Relaxed structures from a DFT study of interstitial H next to interstitial H in MgO (Fm-3m)

They can include metastable forms, forms that only their symmetry keeps from distorting, and reference structures, such as a clean host or a free molecule. Many lattices were held, and may come from another functional. Learned potentials proposed many of the starting structures, and made any amorphous part.

A supercell with the defect (2 H, 80 Mg and 80 O atoms), relaxed in r2SCAN:
162
Lattice="4.2038 8.4076 -8.4076 8.4076 8.4076 4.2038 8.4076 -8.4076 4.2038" pbc="T T T"
O 6.311 6.232 -6.379
Mg 6.343 8.371 -6.409
Mg 4.219 6.302 -6.31
O 8.406 12.608 -6.3
O 6.629 8.084 -4.527
O 8.408 2.098 -4.206
Mg 10.515 2.1 -4.203
O 2.105 4.204 -4.203
Mg 4.198 4.199 -4.206
O 6.306 4.182 -4.208
Mg 8.432 4.183 -4.209
O 10.53 4.185 -4.203
Mg 6.341 6.201 -4.24
O 8.48 6.233 -4.209
O 4.208 6.321 -4.203
Mg 10.53 6.282 -4.206
Mg 8.511 8.371 -4.239
O 10.529 8.406 -4.204
Mg 12.607 8.408 -4.197
O 8.392 10.505 -4.201
Mg 10.513 10.515 -4.203
O 12.606 10.511 -4.202
O 10.509 12.612 -4.203
H 5.987 8.725 -3.885
O 8.409 0.001 -2.11
Mg 10.498 0.003 -2.116
O 12.618 0.001 -2.086
O 2.107 2.103 -2.099
Mg 4.204 2.104 -2.103
O 6.304 2.103 -2.105
Mg 8.403 2.104 -2.106
O 10.495 2.101 -2.112
Mg 12.605 2.109 -2.098
O 14.713 2.097 -2.085
O 4.205 4.208 -2.104
Mg 6.304 4.2 -2.098
O 8.401 4.201 -2.101
Mg 10.507 4.206 -2.104
O 12.613 4.218 -2.109
Mg 14.712 4.218 -2.111
O 6.302 6.322 -2.106
Mg 8.409 6.303 -2.117
O 10.511 6.311 -2.099
Mg 12.609 6.31 -2.101
O 14.711 6.309 -2.098
Mg 16.813 6.305 -2.096
O 8.39 8.41 -2.105
Mg 10.51 8.408 -2.094
O 12.604 8.41 -2.094
Mg 14.703 8.409 -2.096
O 16.811 8.408 -2.095
Mg 8.405 10.517 -2.094
O 10.504 10.508 -2.102
Mg 12.608 10.509 -2.101
O 14.709 10.506 -2.102
Mg 10.511 12.614 -2.102
O 12.606 12.606 -2.101
Mg 14.717 12.59 -2.128
Mg 6.312 -2.1 0.002
O 8.411 -2.102 -0.002
Mg 10.497 -2.114 0.001
O 2.108 -0.003 -0.022
Mg 4.231 -0.004 -0.021
O 6.325 0.003 -0.02
Mg 8.404 0.002 -0.006
O 10.477 0.002 -0.002
Mg 12.471 -0.003 -0.002
Mg 2.106 2.106 -0.003
O 4.204 2.107 -0.006
Mg 6.307 2.104 -0.002
O 8.4 2.108 -0.002
Mg 10.481 2.13 -0.005
O 12.521 2.192 -0.041
Mg 14.716 2.243 0
Mg 4.202 4.203 0.004
O 6.302 4.206 0
Mg 8.4 4.213 -0.002
O 10.483 4.228 -0.003
Mg 12.582 4.232 -0.004
O 14.714 4.238 0.002
Mg 16.828 4.218 0.003
Mg 6.301 6.296 0.015
O 8.397 6.315 -0.001
Mg 10.499 6.311 -0.001
O 12.607 6.313 0.001
Mg 14.712 6.315 0.001
O 16.819 6.311 0.001
Mg 18.921 6.306 0.002
Mg 8.416 8.411 0.016
O 10.506 8.409 0.002
Mg 12.608 8.41 0.001
O 14.711 8.409 0
Mg 16.814 8.409 -0.002
O 18.92 8.407 0
Mg 10.509 10.511 0.003
O 12.608 10.509 0
Mg 14.711 10.507 -0.002
H 13.854 0.857 0.857
O 4.277 -0.004 2.029
Mg 6.312 -4.202 2.105
O 8.413 -4.209 2.105
Mg 10.509 -4.204 2.104
Mg 4.215 -2.113 2.091
O 6.323 -2.106 2.098
Mg 8.408 -2.107 2.101
O 10.496 -2.112 2.103
Mg 12.602 -2.099 2.11
Mg 6.325 -0.003 2.079
O 8.405 0.001 2.102
Mg 10.481 -0.002 2.128
Mg 4.208 2.088 2.099
O 6.31 2.107 2.103
Mg 8.403 2.107 2.103
O 10.497 2.102 2.1
Mg 12.614 2.098 2.097
Mg 6.304 4.202 2.103
O 8.401 4.207 2.1
Mg 10.506 4.2 2.097
O 12.609 4.21 2.1
Mg 14.717 4.231 2.129
O 16.828 4.219 2.102
O 6.304 6.305 2.107
Mg 8.405 6.306 2.102
O 10.507 6.307 2.097
Mg 12.611 6.306 2.1
O 14.717 6.311 2.101
Mg 16.819 6.31 2.101
O 18.923 6.311 2.102
O 8.409 8.408 2.106
Mg 10.513 8.407 2.101
O 12.614 8.409 2.097
Mg 14.718 8.409 2.096
O 12.52 -0.041 2.192
Mg 14.714 -0.003 2.244
O 14.755 2.191 2.191
O 8.416 -6.312 4.209
Mg 8.412 -4.207 4.205
O 10.511 -4.206 4.206
O 8.41 -2.104 4.205
Mg 10.505 -2.102 4.207
O 12.608 -2.112 4.221
O 10.483 -0.001 4.228
Mg 12.58 -0.002 4.232
O 14.71 0.002 4.239
Mg 10.506 2.099 4.199
O 12.608 2.101 4.21
Mg 14.717 2.129 4.231
O 16.827 2.102 4.219
Mg 8.407 4.203 4.201
O 10.507 4.185 4.183
Mg 12.613 4.2 4.199
O 14.719 4.223 4.225
Mg 16.818 4.204 4.207
O 8.404 6.307 4.199
Mg 10.515 6.28 4.182
O 12.62 6.3 4.187
Mg 8.407 8.406 4.2
Mg 14.713 0.001 6.314
Mg 12.611 2.101 6.305
O 14.718 2.1 6.313
Mg 16.821 2.102 6.311
O 12.619 4.189 6.299
